Relaxed surfaces of Zr3Be2Si2Pb2 (P-3m1)

Miller indices refer to the conventional cell with roughly a = 3.6 Å, c = 14.7 Å. A slab's termination, or an adsorbate's site, needn't be the most stable one. Unless it was free, the lattice is the bulk crystal's, which may come from another functional.

A (01-11) slab (8 Be, 8 Pb, 8 Si and 12 Zr atoms), relaxed in r2SCAN:
36
Lattice="3.6876 0 0 -1.8438 14.8836 0 0 0 27.219" pbc="T T F"
Si 0 2.348 7.479
Be 1.844 13.556 8.146
Zr 1.844 4.16 8.3
Pb -0.002 6.788 8.791
Zr 1.844 0.807 8.88
Pb 1.841 9.649 9.42
Be 0 2.722 9.6
Zr 0.001 12.215 9.666
Si 1.844 14.131 10.244
Si 1.844 2.928 10.665
Zr -0.001 4.833 11.336
Be 0 14.291 11.334
Pb 1.844 7.392 11.685
Zr 0 1.387 12.053
Pb -0.002 10.28 12.313
Be 1.844 3.399 12.736
Zr 1.844 12.825 12.696
Si 0 14.7 13.437
Si 0 3.609 13.782
Be 0 0.028 14.483
Zr 1.843 5.485 14.523
Pb 0.002 8.03 14.906
Zr 1.844 2.039 15.166
Pb 1.844 10.918 15.534
Be 0 4.019 15.885
Zr 0.001 13.477 15.883
Si 0 0.499 16.554
Si 1.844 4.179 16.975
Be 1.844 0.704 17.619
Zr -0.001 6.094 17.553
Pb 1.846 8.661 17.799
Zr 0 2.62 18.339
Pb 0.002 11.522 18.428
Zr 1.844 14.15 18.919
Be 1.844 4.754 19.073
Si 1.844 1.078 19.74

A (01-13) slab (8 Be, 8 Pb, 8 Si and 12 Zr atoms), relaxed in r2SCAN:
36
Lattice="3.6876 0 0 -1.8438 17.4101 0 0 0 24.5495" pbc="T T F"
Si 1.844 11.208 7.312
Zr 0 9.365 7.958
Be 0 11.944 8.132
Be 0 15.947 8.054
Zr 1.844 14.032 8.229
Pb 0 3.907 8.514
Pb 1.844 6.942 8.69
Si 1.844 16.801 8.8
Zr 1.844 1.441 9.232
Si 0 13.07 9.989
Zr 1.844 11.042 10.152
Be 0 0.331 10.834
Zr 0 15.703 10.837
Be 1.844 13.656 10.915
Pb 0 8.678 11.003
Pb 1.844 5.178 11.096
Si 1.844 0.858 11.835
Zr 0 2.855 11.796
Si 1.844 14.795 12.715
Zr 0 12.797 12.753
Pb 0 6.975 13.547
Pb 1.844 10.475 13.454
Be 1.844 1.996 13.634
Be 0 15.322 13.716
Zr 1.844 17.36 13.713
Zr 1.844 4.611 14.398
Si 0 2.582 14.561
Zr 1.844 14.212 15.318
Si 0 16.262 15.75
Pb 1.844 8.71 15.86
Pb 0 11.745 16.035
Zr 1.844 1.621 16.321
Be 0 3.709 16.418
Be 1.844 17.116 16.496
Zr 0 6.288 16.591
Si 1.844 4.444 17.237
